Relaxed structures from a DFT study of the aqueous cleavage of the Ge-H bond of GeH(GeH3)2-H (a cluster model of germanium) by two HF; 3 further explicit waters, its parts already together

They can include metastable forms and fragments. Learned potentials proposed many of the starting structures.

The reactants' complex (2 F, 3 Ge, 16 H and 3 O atoms, singlet), relaxed in B3LYP-D4 in a continuum of water:
24
pbc="F F F"
Ge -0.332 0.675 2.864
Ge 0.37 -1.195 1.466
Ge 2.528 -0.763 0.419
H -0.694 -1.459 0.382
F -2.598 -0.818 -1.846
F 0.982 0.683 -2.861
O -0.08 -1.459 -2.511
O -2.439 1.065 -0.381
O -0.006 2.087 -0.71
H 0.289 1.993 2.356
H 0.109 0.471 4.329
H -1.869 0.835 2.838
H 0.467 -2.476 2.326
H 2.735 -1.647 -0.829
H 2.638 0.714 -0.01
H 3.674 -1.056 1.412
H -2.534 -0.008 -1.191
H -1.02 -1.282 -2.264
H 0.546 -0.23 -2.716
H 0.315 -1.874 -1.726
H -2.536 0.794 0.547
H -1.515 1.449 -0.459
H 0.4 1.627 -1.475
H 0.57 1.873 0.041

The products' complex (2 F, 3 Ge, 16 H and 3 O atoms, singlet), relaxed in B3LYP-D4 in a continuum of water:
24
pbc="F F F"
Ge -0.572 -1.081 -1.556
Ge 1.486 -0.26 -0.523
Ge 2.06 2.106 -0.761
H 2.86 -0.117 -3.308
F -1.518 2.709 0.039
F 1.113 -0.409 1.299
O -0.659 -2.509 1.873
O -2.781 -0.779 2.141
O -1.014 1.269 1.941
H -1.769 -0.351 -0.926
H -0.523 -0.792 -3.067
H -0.707 -2.598 -1.322
H 2.683 -1.227 -0.62
H 1.218 2.724 -1.889
H 1.756 2.815 0.57
H 3.556 2.248 -1.097
H -1.301 2.103 0.812
H 0.034 -1.841 1.698
H -2.095 -1.482 2.019
H -0.714 -3.02 1.05
H -0.194 0.76 1.776
H -3.334 -0.827 1.346
H -1.719 0.571 2.023
H 2.135 -0.012 -3.517
